Relaxed structures from a DFT study of the midpoint of the slip by 1/6[11-2] on (111) in a random fcc Cu0.75Ni0.25 alloy

They can include metastable forms and reference structures, such as a clean host or a free molecule. Learned potentials proposed many of the starting structures, and made any amorphous part.

The alloy (54 Cu and 18 Ni atoms), relaxed in r2SCAN with the slip held at 50% of its length:
72
Lattice="7.5171 -4.34 0 0 8.68 0 -0.6264 0.3617 12.3295" pbc="T T T"
Cu 1.9 -1.074 1.149
Cu 5.639 -3.244 1.176
Ni 4.381 -1.085 1.174
Cu 6.893 -1.088 1.17
Ni 0.63 1.095 1.174
Cu 3.126 1.078 1.168
Cu 5.634 1.084 1.192
Ni 1.867 3.245 1.175
Cu 4.371 3.247 1.181
Cu 6.903 3.255 1.184
Cu 0.627 5.426 1.172
Cu 3.133 5.426 1.166
Cu 4.376 -2.51 3.221
Cu 6.896 -2.542 3.214
Ni 3.155 -0.355 3.211
Cu 5.638 -0.344 3.226
Cu 1.889 1.799 3.205
Ni 4.389 1.8 3.224
Cu 0.621 3.988 3.22
Cu 3.127 3.968 3.208
Cu 5.637 3.958 3.222
Cu 1.875 6.165 3.222
Cu 0.639 8.306 3.215
Ni 6.885 1.805 3.252
Ni 3.11 -1.794 5.247
Cu 5.636 -1.799 5.272
Cu 1.881 0.348 5.255
Cu 4.384 0.358 5.261
Ni 6.892 0.371 5.276
Cu 0.613 2.546 5.273
Cu 3.133 2.53 5.258
Cu 5.648 2.513 5.266
Cu 1.87 4.722 5.264
Cu 4.378 4.715 5.26
Cu 6.898 4.683 5.275
Ni 0.622 6.859 5.262
Cu 5.649 -3.25 7.317
Cu 4.378 -1.079 7.314
Ni 6.869 -1.052 7.307
Cu 0.62 1.093 7.321
Cu 3.139 1.078 7.33
Ni 5.654 1.072 7.306
Cu 1.868 3.245 7.319
Cu 4.406 3.242 7.308
Ni 6.89 3.239 7.298
Cu 0.61 5.428 7.299
Cu 3.133 5.429 7.304
Cu 1.87 7.592 7.301
Ni 5.626 -0.355 9.317
Cu 6.889 1.805 9.342
Cu 0.623 3.963 9.349
Cu 4.374 -2.508 9.374
Cu 6.897 -2.511 9.355
Cu 0.633 -0.361 9.351
Ni 3.13 -0.361 9.38
Ni 1.891 1.778 9.37
Cu 4.388 1.785 9.354
Cu 3.128 3.962 9.356
Cu 5.645 3.981 9.352
Cu 1.884 6.156 9.37
Cu 6.917 -3.986 11.416
Ni 3.107 -1.776 11.421
Cu 5.635 -1.802 11.399
Ni 1.892 0.345 11.369
Cu 4.376 0.345 11.401
Cu 6.893 0.362 11.385
Cu 0.644 2.517 11.412
Cu 3.126 2.524 11.399
Cu 5.65 2.53 11.406
Cu 1.871 4.719 11.416
Cu 4.376 4.716 11.406
Ni 0.636 6.879 11.397

The alloy (54 Cu and 18 Ni atoms), relaxed in r2SCAN with the slip held at 50% of its length:
72
Lattice="7.5171 -4.34 0 0 8.68 0 0 -0.7233 12.3293" pbc="T T T"
Cu 6.276 -3.607 1.095
Ni 5.003 -1.453 1.11
Cu 2.51 -1.435 1.091
Ni 1.271 0.738 1.081
Cu 3.753 0.712 1.103
Cu 6.264 0.708 1.131
Cu 0.004 2.884 1.097
Ni 2.5 2.888 1.103
Cu 4.999 2.891 1.1
Cu 1.243 5.061 1.12
Cu 3.756 5.079 1.103
Cu 0.01 7.24 1.103
Ni 3.776 -1.433 3.195
Cu 6.267 -1.416 3.199
Cu 0.006 0.712 3.188
Cu 2.509 0.717 3.188
Ni 5.016 0.707 3.204
Ni 7.514 0.723 3.247
Cu 1.245 2.903 3.199
Cu 3.757 2.883 3.19
Cu 6.262 2.868 3.203
Cu 2.506 5.072 3.213
Cu 5.007 5.086 3.203
Cu 1.264 7.214 3.208
Cu 2.508 -0.737 5.242
Cu 5.011 -0.727 5.245
Cu 3.76 1.445 5.241
Cu 2.496 3.633 5.25
Cu 5.004 3.63 5.243
Ni 3.737 5.802 5.232
Cu 6.263 -2.882 5.251
Cu 6.273 1.428 5.256
Cu 1.237 1.46 5.254
Ni 0.001 3.627 5.263
Ni 1.25 5.774 5.252
Cu 0.006 7.938 5.259
Cu 5.005 -2.163 7.297
Ni 7.493 -2.136 7.291
Cu 1.247 0.008 7.304
Cu 3.765 -0.006 7.315
Ni 6.282 -0.011 7.293
Cu 2.493 2.158 7.305
Cu 5.03 2.157 7.293
Cu 1.237 4.342 7.284
Cu 3.759 4.342 7.287
Cu 6.276 4.345 7.294
Ni 0 6.494 7.284
Cu 2.498 6.506 7.289
Ni 6.254 -1.439 9.303
Cu 0.005 0.746 9.333
Cu 5.014 0.7 9.34
Cu 1.248 2.88 9.334
Cu 3.752 2.874 9.342
Cu 6.271 2.898 9.332
Cu 0 5.062 9.33
Cu 1.26 7.233 9.337
Ni 3.758 -1.445 9.366
Ni 2.519 0.691 9.362
Cu 2.511 5.07 9.356
Cu 5.002 5.085 9.353
Cu 6.255 -2.881 11.378
Ni 2.506 -0.745 11.362
Cu 5.003 -0.742 11.387
Cu 7.515 -0.715 11.371
Cu 1.271 1.435 11.389
Cu 3.75 1.435 11.389
Cu 6.276 1.448 11.389
Cu 2.503 3.633 11.402
Cu 5.005 3.629 11.384
Ni 1.27 5.793 11.388
Ni 3.744 5.813 11.396
Cu 0.024 7.952 11.388

The alloy (54 Cu and 18 Ni atoms), relaxed in r2SCAN with the slip held at 50% of its length:
72
Lattice="7.5171 -4.34 0 0 8.68 0 0.6264 0.3617 12.3283" pbc="T T T"
Cu 7.521 -1.455 1.083
Ni 5.003 -1.449 1.078
Ni 1.27 0.731 1.07
Cu 3.752 0.719 1.085
Cu 6.26 0.719 1.103
Ni 2.493 2.889 1.089
Cu 4.998 2.887 1.092
Cu 7.528 2.891 1.094
Cu 1.246 5.067 1.096
Cu 3.757 5.071 1.084
Cu 6.277 5.068 1.087
Cu 2.516 7.247 1.076
Cu 7.527 -2.903 3.13
Ni 3.781 -0.721 3.123
Cu 6.255 -0.715 3.13
Cu 2.516 1.442 3.116
Ni 5.012 1.436 3.134
Cu 1.25 3.631 3.141
Cu 3.755 3.608 3.121
Cu 6.263 3.593 3.138
Cu 2.5 5.804 3.148
Cu 5.011 5.806 3.126
Cu 1.268 7.954 3.131
Ni 7.507 1.44 3.157
Ni 4.358 -1.802 5.211
Cu 6.888 -1.799 5.239
Cu 0.632 0.341 5.246
Cu 3.137 0.351 5.216
Cu 5.644 0.363 5.229
Cu 1.864 2.542 5.242
Cu 4.384 2.53 5.224
Cu 6.902 2.514 5.244
Ni 0.626 4.712 5.24
Cu 3.122 4.716 5.236
Cu 5.629 4.716 5.227
Ni 1.879 6.869 5.241
Cu 6.902 -3.251 7.28
Cu 3.125 -1.087 7.269
Cu 5.631 -1.078 7.278
Cu 1.874 1.092 7.29
Cu 4.392 1.08 7.297
Ni 6.91 1.072 7.282
Cu 3.119 3.244 7.291
Cu 5.657 3.243 7.278
Ni 0.605 3.289 7.277
Cu 1.861 5.428 7.266
Cu 4.385 5.428 7.274
Ni 0.626 7.577 7.272
Cu 5.628 -2.51 9.337
Cu 1.887 -0.362 9.323
Ni 4.384 -0.36 9.347
Ni 6.879 -0.356 9.287
Cu 0.631 1.83 9.319
Ni 3.145 1.776 9.347
Cu 5.64 1.786 9.322
Cu 1.874 3.965 9.317
Cu 4.379 3.959 9.325
Cu 6.899 3.984 9.319
Cu 0.627 6.148 9.316
Cu 3.136 6.156 9.339
Ni 3.135 0.342 11.348
Ni 4.369 -1.785 11.379
Cu 6.882 -1.797 11.365
Cu 5.628 0.344 11.365
Cu 0.651 0.357 11.379
Cu 1.897 2.52 11.374
Cu 4.377 2.523 11.374
Cu 6.903 2.535 11.373
Cu 0.623 4.708 11.353
Cu 3.128 4.717 11.383
Cu 5.632 4.714 11.368
Ni 1.896 6.879 11.375

The alloy (54 Cu and 18 Ni atoms, net moment 1.1 μB), relaxed in r2SCAN with the slip held at 50% of its length:
72
Lattice="7.5171 -4.34 0 0 8.68 0 -0.6264 0.3617 12.3292" pbc="T T T"
Cu 6.276 -3.611 1.074
Ni 5.005 -1.451 1.068
Cu 2.516 -1.431 1.056
Ni 1.269 0.732 1.055
Cu 3.752 0.719 1.071
Cu 6.26 0.717 1.086
Cu 0.003 2.884 1.066
Ni 2.494 2.891 1.075
Cu 4.998 2.886 1.078
Cu 1.246 5.067 1.081
Cu 3.757 5.071 1.067
Cu 0.011 7.232 1.076
Cu 5.005 -2.874 3.116
Ni 3.783 -0.721 3.104
Cu 6.265 -0.71 3.117
Cu 0.008 1.436 3.113
Cu 2.517 1.438 3.099
Ni 5.02 1.435 3.12
Cu 1.246 3.629 3.121
Cu 3.755 3.607 3.106
Cu 6.263 3.598 3.123
Ni -0.011 5.784 3.144
Cu 2.499 5.805 3.124
Cu 1.261 7.949 3.11
Ni 3.735 -2.155 5.14
Cu 2.514 -0.018 5.147
Cu 6.262 -2.158 5.171
Cu 5.014 -0.008 5.161
Cu 1.246 2.181 5.167
Cu 3.766 2.162 5.155
Cu 6.267 2.159 5.171
Ni -0.004 4.353 5.167
Cu 2.492 4.359 5.164
Cu 5.005 4.355 5.164
Ni 1.241 6.496 5.152
Cu 0.009 8.666 5.181
Cu 0.617 5.427 7.246
Cu 5.643 -3.25 7.265
Cu 4.386 -1.079 7.26
Ni 6.87 -1.054 7.256
Cu 0.615 1.09 7.279
Cu 3.134 1.081 7.282
Ni 5.658 1.076 7.268
Cu 1.86 3.247 7.272
Cu 4.402 3.241 7.26
Ni 6.89 3.236 7.266
Cu 3.135 5.429 7.25
Cu 1.875 7.593 7.255
Cu 4.374 -2.509 9.321
Cu 6.894 -2.511 9.305
Cu 0.636 -0.363 9.312
Ni 3.131 -0.357 9.332
Ni 5.627 -0.356 9.272
Ni 1.89 1.778 9.333
Cu 4.389 1.787 9.304
Cu 6.893 1.806 9.304
Cu 0.619 3.964 9.3
Cu 3.125 3.959 9.31
Cu 5.646 3.982 9.3
Cu 1.886 6.155 9.322
Cu 5.628 -1.798 11.349
Ni 1.883 0.342 11.333
Cu 6.888 0.367 11.337
Cu 6.914 -3.982 11.363
Ni 3.117 -1.784 11.365
Cu 4.375 0.344 11.351
Cu 0.644 2.52 11.36
Cu 3.124 2.523 11.359
Cu 5.649 2.535 11.359
Cu 1.875 4.717 11.368
Cu 4.38 4.714 11.352
Ni 0.644 6.877 11.358

The alloy (54 Cu and 18 Ni atoms), relaxed in r2SCAN with the slip held at 50% of its length:
72
Lattice="7.5171 -4.34 0 0 8.68 0 0 -0.7233 12.3284" pbc="T T T"
Cu 2.517 -1.431 1.042
Ni 1.269 0.731 1.039
Cu 3.758 5.071 1.049
Cu 6.276 -3.612 1.056
Ni 5.004 -1.449 1.056
Cu 3.752 0.72 1.057
Cu 6.26 0.718 1.073
Cu 0.002 2.884 1.052
Ni 2.492 2.89 1.059
Cu 4.998 2.886 1.061
Cu 1.247 5.067 1.065
Cu 0.011 7.23 1.061
Cu 5.005 -2.873 3.1
Cu 1.261 -0.732 3.096
Ni 3.782 -0.716 3.093
Cu 6.266 -0.708 3.105
Cu 0.007 1.436 3.098
Cu 2.514 1.438 3.083
Ni 5.018 1.436 3.105
Ni 7.511 1.442 3.134
Cu 1.247 3.627 3.105
Cu 3.754 3.608 3.087
Cu 6.262 3.596 3.105
Cu 2.502 5.805 3.108
Ni 3.737 -2.153 5.126
Cu 2.507 -0.014 5.137
Cu 5.01 -0.005 5.142
Cu 6.275 2.15 5.15
Cu 3.761 2.167 5.135
Cu 2.498 4.362 5.146
Cu 5.005 4.355 5.141
Ni 1.245 6.5 5.141
Cu 6.263 -2.161 5.155
Cu 0.007 -0.019 5.162
Cu 1.241 2.183 5.153
Ni 0 4.346 5.161
Cu 6.275 -3.61 7.204
Cu 2.496 -1.451 7.186
Cu 5.003 -1.447 7.196
Ni 7.5 -1.421 7.193
Cu 1.253 0.729 7.21
Cu 3.763 0.718 7.208
Ni 6.277 0.708 7.187
Cu 2.497 2.894 7.191
Cu 5.028 2.882 7.184
Cu 1.235 5.066 7.18
Cu 3.759 5.074 7.184
Ni 0 7.214 7.18
Ni 3.759 -1.44 9.313
Ni 6.255 -1.431 9.263
Cu 0.001 0.735 9.298
Ni 2.512 0.69 9.317
Cu 5.014 0.703 9.289
Cu 1.245 2.877 9.283
Cu 3.753 2.869 9.29
Cu 6.271 2.895 9.278
Cu 0.006 5.062 9.283
Cu 2.513 5.069 9.305
Cu 5.002 5.088 9.304
Cu 1.261 7.238 9.289
Cu 6.253 -2.88 11.335
Ni 2.509 -0.744 11.317
Cu 5 -0.739 11.339
Cu 7.515 -0.716 11.324
Cu 1.269 1.434 11.346
Cu 3.749 1.438 11.343
Cu 6.276 1.45 11.339
Cu 5.006 3.628 11.336
Ni 1.273 5.793 11.341
Ni 3.746 5.812 11.347
Cu 0.023 7.949 11.345
Cu 2.502 3.63 11.35

The alloy (54 Cu and 18 Ni atoms), relaxed in r2SCAN with the slip held at 50% of its length:
72
Lattice="7.5171 -4.34 0 0 8.68 0 0.6264 0.3617 12.3281" pbc="T T T"
Cu 7.518 -1.455 1.032
Ni 5.005 -1.448 1.037
Ni 1.269 0.732 1.029
Cu 3.751 0.718 1.037
Ni 2.492 2.886 1.044
Cu 4.998 2.884 1.042
Cu 7.53 2.891 1.045
Cu 3.758 5.07 1.04
Cu 6.275 5.07 1.039
Cu 2.52 7.249 1.035
Cu 6.259 0.719 1.052
Cu 1.248 5.068 1.055
Cu 7.523 -2.903 3.081
Ni 3.783 -0.717 3.079
Cu 6.265 -0.707 3.086
Cu 2.515 1.436 3.069
Ni 5.016 1.436 3.086
Ni 7.511 1.444 3.117
Cu 1.246 3.626 3.09
Cu 3.754 3.606 3.071
Cu 6.262 3.596 3.085
Cu 2.503 5.805 3.097
Cu 5.005 5.808 3.084
Cu 1.261 7.947 3.082
Cu 6.261 -2.16 5.137
Cu 2.507 -0.016 5.122
Cu 5.01 -0.003 5.127
Ni 7.518 0.01 5.139
Cu 1.241 2.182 5.138
Cu 3.76 2.168 5.123
Cu 6.274 2.152 5.131
Cu 7.524 4.321 5.141
Cu 2.497 4.359 5.132
Cu 5.004 4.354 5.125
Ni 1.247 6.499 5.129
Ni 3.737 6.525 5.116
Cu 5.003 -1.44 7.179
Ni 7.496 -1.415 7.164
Cu 1.249 0.73 7.191
Cu 3.763 0.715 7.196
Ni 6.281 0.71 7.168
Cu 2.495 2.884 7.185
Cu 5.031 2.881 7.173
Ni 7.517 2.878 7.162
Cu 1.237 5.067 7.164
Cu 3.759 5.068 7.171
Cu 6.276 5.068 7.179
Cu 2.497 7.231 7.174
Cu 7.529 -2.876 9.216
Ni 6.251 -0.723 9.175
Ni 2.526 1.427 9.248
Cu 5.006 1.423 9.216
Cu 7.505 1.442 9.2
Cu 1.241 3.601 9.211
Cu 3.751 3.607 9.224
Cu 6.271 3.618 9.213
Cu 2.508 5.792 9.24
Cu 5.011 5.811 9.239
Cu 1.264 7.955 9.229
Ni 3.763 -0.721 9.264
Ni 4.368 -1.79 11.335
Cu 6.867 -1.797 11.305
Ni 3.121 0.342 11.302
Cu 5.621 0.339 11.31
Cu 0.65 0.364 11.33
Cu 1.887 2.52 11.325
Cu 4.375 2.517 11.323
Cu 6.913 2.537 11.321
Cu 0.636 4.719 11.312
Cu 3.134 4.71 11.343
Cu 5.633 4.708 11.323
Ni 1.916 6.886 11.333

The alloy (54 Cu and 18 Ni atoms), relaxed in r2SCAN with the slip held at 50% of its length:
72
Lattice="7.5169 -4.3399 0 0 8.6797 0 -0.6264 0.3617 12.3297" pbc="T T T"
Cu 4.38 -1.092 1.149
Cu 5.627 -3.245 1.176
Cu 6.905 -1.074 1.171
Cu 0.641 1.081 1.178
Cu 3.125 1.076 1.178
Cu 5.647 1.081 1.15
Cu 6.897 3.241 1.152
Ni 1.877 3.265 1.191
Cu 4.364 3.253 1.185
Ni 0.642 5.429 1.185
Cu 3.116 5.425 1.176
Ni 1.876 7.567 1.19
Cu 6.875 -2.529 3.222
Cu 3.133 -0.38 3.217
Cu 5.616 -0.366 3.228
Cu 1.884 1.828 3.224
Cu 4.376 1.811 3.241
Cu 6.903 1.804 3.215
Cu 0.635 3.992 3.211
Ni 3.122 3.991 3.224
Cu 5.622 3.983 3.215
Ni 1.89 6.141 3.211
Ni 4.358 6.128 3.216
Cu 0.638 8.303 3.215
Ni 0.648 6.865 5.24
Cu 3.135 -1.797 5.253
Cu 5.627 -1.799 5.265
Cu 1.894 0.374 5.269
Ni 4.375 0.39 5.289
Cu 6.877 0.368 5.287
Cu 0.621 2.541 5.276
Ni 3.129 2.535 5.259
Cu 5.642 2.517 5.27
Cu 1.881 4.708 5.25
Cu 4.376 4.695 5.255
Cu 6.903 4.686 5.26
Cu 5.645 -3.243 7.31
Cu 1.884 -1.082 7.311
Cu 4.399 -1.057 7.311
Ni 6.888 -1.064 7.339
Cu 0.631 1.089 7.313
Ni 3.147 1.096 7.285
Ni 5.628 1.061 7.317
Cu 4.381 3.241 7.301
Cu 6.891 3.233 7.296
Cu 1.875 3.25 7.305
Cu 0.625 5.425 7.313
Cu 3.131 5.433 7.321
Ni 5.662 -0.354 9.343
Cu 1.885 1.811 9.348
Cu 4.396 1.788 9.343
Ni 0.627 3.988 9.347
Cu 4.375 -2.517 9.363
Cu 6.896 -2.507 9.353
Cu 3.141 -0.367 9.357
Cu 6.898 1.796 9.358
Cu 3.119 3.982 9.36
Cu 5.638 3.971 9.358
Ni 1.877 6.137 9.374
Cu 0.634 8.306 9.361
Cu 6.893 -3.978 11.402
Cu 5.617 -1.791 11.395
Cu 1.896 0.346 11.419
Ni 4.388 0.353 11.379
Cu 6.876 0.368 11.399
Cu 0.633 2.544 11.407
Cu 3.155 2.516 11.405
Ni 5.631 2.52 11.389
Cu 1.867 4.704 11.407
Cu 4.385 4.701 11.406
Cu 0.62 6.869 11.421
Ni 3.115 6.872 11.388

The alloy (54 Cu and 18 Ni atoms), relaxed in r2SCAN with the slip held at 50% of its length:
72
Lattice="7.5169 -4.3399 0 0 8.6797 0 0 -0.7233 12.3293" pbc="T T T"
Cu 6.256 -3.611 1.119
Ni 2.503 -1.474 1.092
Cu 4.993 -1.445 1.077
Cu 1.265 0.719 1.105
Cu 3.759 0.723 1.102
Cu 6.268 0.721 1.085
Cu 0.012 2.902 1.101
Ni 2.509 2.902 1.118
Cu 5.004 2.894 1.108
Ni 1.265 5.055 1.126
Cu 3.741 5.063 1.11
Cu 0.006 7.218 1.091
Cu 7.505 -3.619 3.211
Cu 3.76 -1.462 3.195
Cu 6.244 -1.455 3.211
Cu 2.509 0.739 3.206
Cu 5 0.728 3.221
Cu 1.26 2.912 3.196
Ni 3.75 2.917 3.202
Cu 6.249 2.898 3.199
Ni 4.987 5.037 3.209
Cu 0.008 5.062 3.204
Ni 2.514 5.055 3.199
Cu 1.265 7.215 3.191
Ni 3.754 1.452 5.238
Cu 2.508 3.625 5.236
Cu 5.003 3.608 5.243
Ni 1.274 5.782 5.23
Cu 3.762 5.798 5.239
Cu 0.012 7.939 5.245
Cu 6.256 -2.885 5.254
Cu 2.522 -0.713 5.25
Ni 5.002 -0.698 5.271
Cu 7.503 -0.717 5.275
Cu 6.266 1.431 5.255
Cu 1.248 1.458 5.259
Cu 5.026 -2.142 7.295
Cu 1.258 0.004 7.294
Ni 3.775 0.01 7.267
Ni 6.254 -0.024 7.302
Cu 7.515 2.149 7.282
Ni 0 2.191 7.324
Cu 2.501 2.165 7.288
Cu 5.006 2.154 7.287
Cu 1.252 4.341 7.299
Cu 3.757 4.348 7.307
Cu 6.272 4.351 7.294
Cu 2.511 6.513 7.296
Cu 3.769 -1.452 9.344
Ni 6.289 -1.439 9.327
Cu 0.005 0.747 9.335
Cu 2.513 0.724 9.33
Cu 5.022 0.703 9.333
Ni 1.253 2.904 9.331
Cu 3.745 2.897 9.344
Cu 6.261 2.887 9.346
Cu 0.006 5.052 9.34
Cu 5.002 5.078 9.346
Cu 1.259 7.222 9.343
Ni 2.505 5.052 9.362
Cu 6.248 -2.878 11.376
Cu 2.525 -0.74 11.397
Ni 5.02 -0.729 11.365
Cu 7.508 -0.718 11.373
Cu 3.771 1.437 11.393
Ni 6.252 1.441 11.38
Cu 1.263 1.453 11.383
Cu 2.496 3.616 11.394
Cu 5.007 3.623 11.391
Cu 7.512 3.616 11.385
Cu 1.252 5.776 11.399
Ni 3.74 5.79 11.38

The alloy (54 Cu and 18 Ni atoms), relaxed in r2SCAN with the slip held at 50% of its length:
72
Lattice="7.5169 -4.3399 0 0 8.6797 0 0.6264 0.3617 12.3269" pbc="T T T"
Cu 4.995 -1.449 1.069
Cu 7.535 -1.435 1.093
Cu 1.268 0.721 1.089
Cu 3.757 0.714 1.085
Cu 6.269 0.72 1.074
Ni 2.51 2.904 1.102
Cu 4.998 2.891 1.094
Cu 7.517 2.881 1.075
Ni 1.266 5.065 1.103
Cu 3.739 5.064 1.089
Cu 6.26 5.071 1.094
Ni 2.499 7.201 1.083
Cu 7.497 -2.893 3.141
Cu 3.739 -0.742 3.122
Cu 7.529 1.434 3.135
Cu 2.515 1.47 3.135
Cu 1.271 3.633 3.132
Ni 3.764 3.636 3.14
Cu 6.247 3.617 3.133
Ni 2.522 5.788 3.118
Ni 4.98 5.766 3.12
Cu 1.259 7.943 3.123
Cu 6.236 -0.733 3.152
Cu 5.012 1.449 3.156
Cu 4.396 -1.797 5.216
Cu 0.639 0.347 5.227
Cu 3.151 0.367 5.237
Cu 1.877 2.543 5.243
Ni 4.368 2.525 5.221
Cu 6.885 2.518 5.235
Cu 3.132 4.713 5.211
Cu 5.624 4.695 5.22
Ni 1.893 6.865 5.202
Cu 6.894 -1.794 5.254
Ni 5.633 0.391 5.263
Cu 0.617 4.708 5.261
Cu 6.898 -3.247 7.28
Cu 3.137 -1.083 7.276
Cu 5.651 -1.057 7.284
Cu 1.884 1.09 7.278
Ni 4.401 1.093 7.261
Ni 6.88 1.062 7.286
Cu 5.631 3.238 7.266
Ni 0.626 3.277 7.315
Cu 3.128 3.252 7.27
Cu 1.88 5.428 7.282
Cu 4.384 5.434 7.287
Cu 0.625 7.574 7.262
Cu 5.63 -2.518 9.331
Cu 1.886 -0.373 9.323
Cu 4.395 -0.369 9.33
Ni 6.915 -0.353 9.313
Cu 0.632 1.832 9.321
Cu 3.138 1.811 9.314
Cu 5.648 1.789 9.317
Ni 1.88 3.99 9.315
Cu 4.371 3.981 9.324
Cu 6.888 3.969 9.329
Cu 0.632 6.137 9.323
Ni 3.132 6.137 9.344
Ni 4.368 -1.803 11.365
Cu 6.875 -1.791 11.361
Cu 3.149 0.345 11.378
Cu 0.621 0.359 11.368
Ni 5.647 0.355 11.351
Cu 1.889 2.539 11.37
Cu 4.396 2.52 11.377
Ni 6.876 2.524 11.366
Cu 0.618 4.707 11.361
Cu 3.124 4.702 11.375
Cu 5.633 4.706 11.372
Cu 1.879 6.863 11.381

The alloy (54 Cu and 18 Ni atoms), relaxed in r2SCAN with the slip held at 50% of its length:
72
Lattice="7.5169 -4.3399 0 0 8.6797 0 -0.6264 0.3617 12.3294" pbc="T T T"
Cu 6.258 -3.608 1.08
Cu 4.996 -1.451 1.055
Cu 1.268 0.72 1.072
Cu 3.757 0.713 1.066
Cu 6.27 0.721 1.057
Cu 0.018 2.904 1.071
Ni 2.51 2.903 1.078
Cu 4.999 2.89 1.077
Ni 1.265 5.065 1.084
Cu 3.739 5.066 1.078
Cu 0.001 7.222 1.059
Ni 2.499 7.204 1.072
Cu 3.755 -0.742 3.108
Cu 6.242 -0.729 3.13
Cu -0.016 1.448 3.121
Cu 5 1.45 3.137
Cu 2.513 1.468 3.115
Cu 1.264 3.63 3.105
Ni 3.754 3.63 3.112
Cu 6.248 3.62 3.115
Cu 0.013 5.78 3.117
Ni 2.516 5.782 3.105
Ni 4.987 5.768 3.115
Cu 1.261 7.941 3.111
Cu 2.513 4.346 5.144
Ni 1.272 6.499 5.14
Cu 3.757 -2.158 5.153
Cu 6.248 -2.154 5.171
Cu 2.513 0.008 5.159
Ni 4.992 0.028 5.185
Cu 1.263 2.172 5.166
Ni 3.762 2.177 5.155
Cu 6.266 2.157 5.172
Cu -0.014 4.344 5.187
Cu 5.008 4.335 5.153
Cu 0.012 8.666 5.161
Ni 3.157 1.087 7.233
Cu 5.643 -3.248 7.269
Cu 1.889 -1.082 7.258
Cu 4.406 -1.069 7.265
Ni 6.885 -1.064 7.292
Cu 0.629 1.091 7.262
Ni 5.634 1.062 7.263
Cu 4.382 3.237 7.253
Cu 6.884 3.241 7.262
Cu 1.868 3.255 7.26
Cu 0.629 5.432 7.27
Cu 3.121 5.436 7.27
Cu 4.374 -2.519 9.317
Cu 6.895 -2.507 9.307
Cu 3.144 -0.369 9.315
Ni 5.663 -0.352 9.295
Cu 1.889 1.808 9.292
Cu 4.397 1.786 9.298
Cu 6.896 1.798 9.313
Ni 0.625 3.99 9.303
Cu 3.117 3.982 9.308
Cu 5.633 3.97 9.318
Ni 1.878 6.14 9.334
Cu 0.635 8.308 9.311
Cu 5.621 -1.791 11.345
Ni 4.395 0.354 11.335
Cu 6.881 0.367 11.345
Cu 0.637 2.537 11.35
Cu 1.898 0.345 11.363
Cu 3.144 2.519 11.359
Ni 5.622 2.524 11.351
Cu 1.871 4.702 11.361
Cu 4.378 4.705 11.36
Cu 6.885 4.701 11.355
Cu 0.626 6.864 11.368
Ni 3.116 6.877 11.354

The alloy (54 Cu and 18 Ni atoms), relaxed in r2SCAN with the slip held at 50% of its length:
72
Lattice="7.5169 -4.3399 0 0 8.6797 0 0 -0.7233 12.3282" pbc="T T T"
Cu 4.998 -1.451 1.042
Cu 6.27 0.722 1.041
Cu 0 7.223 1.043
Cu 6.258 -3.607 1.061
Ni 2.5 -1.477 1.06
Cu 1.267 0.72 1.055
Cu 3.755 0.712 1.051
Cu 0.019 2.904 1.054
Ni 2.509 2.901 1.065
Cu 4.998 2.89 1.061
Ni 1.266 5.066 1.07
Cu 3.74 5.065 1.064
Ni 4.985 -2.913 3.099
Cu 7.502 -2.892 3.105
Cu 1.263 -0.738 3.098
Cu 3.756 -0.741 3.094
Cu 6.245 -0.729 3.111
Cu 5.001 1.45 3.12
Cu 2.511 1.468 3.1
Cu 1.264 3.63 3.091
Ni 3.751 3.629 3.104
Cu 6.248 3.62 3.1
Cu 0.013 5.78 3.101
Ni 2.515 5.782 3.093
Cu 3.76 -2.159 5.134
Cu 6.254 -2.16 5.149
Cu 0.01 -0.015 5.143
Cu 2.522 0.013 5.144
Ni 3.758 2.175 5.137
Cu 2.509 4.347 5.136
Cu 5.002 4.335 5.139
Ni 1.272 6.503 5.123
Ni 5 0.026 5.162
Cu 7.505 0.002 5.173
Cu 1.249 2.181 5.154
Cu 6.268 2.153 5.153
Cu 6.264 -3.598 7.195
Cu 2.508 -1.433 7.183
Cu 5.021 -1.416 7.194
Cu 1.258 0.734 7.188
Ni 3.781 0.735 7.16
Ni 6.254 0.698 7.191
Ni -0.001 2.899 7.231
Cu 2.506 2.882 7.189
Cu 5.011 2.881 7.183
Cu 1.254 5.056 7.202
Cu 3.752 5.071 7.212
Cu 0 7.212 7.178
Cu 3.771 -1.459 9.304
Ni 6.281 -1.435 9.285
Cu 2.511 0.727 9.272
Cu 5.017 0.712 9.282
Cu 0.004 0.75 9.285
Ni 1.252 2.92 9.279
Cu 3.745 2.891 9.29
Cu 6.266 2.879 9.295
Ni 2.512 5.05 9.33
Cu 0.005 5.05 9.287
Cu 5.006 5.072 9.305
Cu 1.261 7.216 9.291
Cu 6.249 -2.873 11.328
Cu 2.521 -0.741 11.345
Ni 5.021 -0.729 11.323
Cu 7.51 -0.716 11.329
Cu 3.767 1.433 11.344
Ni 6.25 1.437 11.335
Cu 1.262 1.455 11.329
Cu 2.499 3.615 11.349
Cu 5.006 3.619 11.341
Cu 7.511 3.615 11.334
Ni 3.744 5.793 11.345
Cu 1.253 5.779 11.354
